Relaxed surfaces of CuInSSe (Cc)

Miller indices refer to the conventional cell with roughly a = 8.0 Å, b = 8.0 Å, c = 7.0 Å, beta = 125.0°. A slab's termination, or an adsorbate's site, needn't be the most stable one. Unless it was free, the lattice is the bulk crystal's, which may come from another functional.

A (11-1) slab (6 Cu, 6 In, 6 S and 6 Se atoms), relaxed in r2SCAN with the first 10 atoms held:
24
Lattice="5.6611 0 0 -2.8257 6.3578 0 0 0 28.9416" pbc="T T F"
Cu 0.676 4.056 11.63
Se 2.109 5.953 12.241
In 3.462 1.586 13.051
Se -0.535 3.487 13.677
In -2.146 5.417 14.364
S 2.105 0.999 15.073
Cu 0.856 2.846 15.595
S 1.966 4.744 16.214
Cu 3.504 0.216 16.701
Se -0.724 2.112 17.311
Se 2.074 3.392 7.205
Se 5.212 0.997 8.453
In 1.04 5.215 8.562
In 3.536 2.796 9.217
S -0.831 4.824 10.081
Cu 0.776 0.402 10.466
S 1.987 2.228 11.133
In 3.472 4.096 18.114
Se -0.576 6.042 18.756
In 0.559 1.558 19.533
S 2 3.592 20.107
Cu 1.158 5.704 20.358
Cu 3.505 2.319 20.954
S 4.983 0.91 21.549

A (010) slab (6 Cu, 6 In, 6 S and 6 Se atoms), relaxed in r2SCAN:
24
Lattice="6.9634 0 0 2.3571 6.546 0 0 0 24.616" pbc="T T F"
S 2.204 4.31 7.134
Se 4.714 0.755 7.151
In 4.199 3.19 7.788
Cu 9.152 6.365 7.928
Cu 1.411 3.278 8.974
S 1.195 0.992 9.238
In 3.51 0.004 9.321
Se 6.007 3.968 9.451
Se 2.459 4.046 11.144
In 6.983 0.109 11.291
S 4.613 0.916 11.397
Cu 4.754 3.206 11.432
S 5.792 4.189 13.219
Cu 5.933 6.479 13.184
In 8.162 3.382 13.325
Se 1.281 0.773 13.472
Se 4.829 0.695 15.165
In 4.689 3.277 15.295
S 2.373 4.265 15.378
Cu 0.232 0.005 15.642
Cu 7.973 3.092 16.688
In 5.377 6.463 16.828
S 1.026 1.037 17.482
Se 5.892 4.028 17.465

A (11-1) slab (6 Cu, 6 In, 6 S and 6 Se atoms), relaxed in r2SCAN with the first 10 atoms held:
24
Lattice="5.6611 0 0 -2.8257 6.3578 0 0 0 29.0304" pbc="T T F"
S 2.105 0.999 11.719
Cu 0.856 2.846 12.241
S 1.966 4.744 12.86
Cu 3.504 0.216 13.347
Se -0.724 2.112 13.957
In 3.464 4.103 14.768
Se -0.532 6.004 15.394
In 0.683 1.576 16.081
S 2.107 3.516 16.79
Cu 0.858 5.363 17.311
S 2.243 2.262 7.473
Cu 0.72 0.909 8.065
Cu 0.994 3.546 8.717
Se 1.981 5.862 8.904
In 3.329 1.589 9.581
Se -0.627 3.436 10.378
In -2.168 5.456 11.009
S 4.817 0.907 17.931
Cu 3.422 2.653 18.476
Se -0.829 4.649 18.947
In 0.659 0.38 19.901
Se 2.403 2.125 20.617
In 1.093 4.287 20.568
S 2.085 6.083 21.775

A (110) slab (6 Cu, 6 In, 6 S and 6 Se atoms), relaxed in r2SCAN with the first 10 atoms held:
24
Lattice="5.6611 0 0 2.833 6.3611 0 0 0 29.0928" pbc="T T F"
Cu 3.687 6.029 11.787
Se 2.107 4.217 12.238
In 3.513 2.201 13.093
S 1.964 0.32 13.674
In 6.295 4.773 14.315
S 4.938 2.807 15.067
Cu 0.676 1.037 15.426
Se 7.96 5.422 16.208
Cu 3.689 3.506 16.855
Se 2.109 1.695 17.306
Se 4.896 0.32 7.151
S 1.908 2.809 8.502
In 3.115 4.906 8.558
In 3.462 1.007 9.156
S 5.017 5.336 10.045
Cu 6.399 3.512 10.314
Se 5.103 1.58 11.125
In 6.344 6.048 18.151
S 4.848 4.118 18.732
In 6.425 2.271 19.491
S 5.056 0.193 20.084
Cu 3.214 4.433 20.201
Cu 3.566 1.474 20.944
Se 2.033 2.976 21.61

A (20-1) slab (6 Cu, 6 In, 6 S and 6 Se atoms), relaxed in r2SCAN with the first 8 atoms held:
24
Lattice="6.9614 0 0 -2.3558 6.5507 0 0 0 24.58" pbc="T T F"
Se 0.642 3.382 11.172
Cu 0.623 5.836 11.201
In 5.189 2.426 11.354
S 2.809 6.468 11.407
Cu 3.955 5.628 13.202
Se -0.691 6.441 13.173
In 1.748 2.485 13.355
S 4.1 3.357 13.408
S 0.536 3.108 7.121
Se 5.309 0.048 7.154
Cu 5.622 2.288 7.872
In 0.811 5.358 7.862
Cu 1.518 2.447 9.037
Se 3.905 3.183 9.218
In 4.089 5.786 9.346
S 1.799 0.161 9.417
Se 5.31 0.194 15.142
In 0.596 5.727 15.344
Cu 5.123 2.715 15.413
S 0.449 3.223 15.379
Cu 1.936 2.195 16.69
In 4.337 5.339 16.791
S 1.774 0.047 17.341
Se 3.982 2.99 17.519
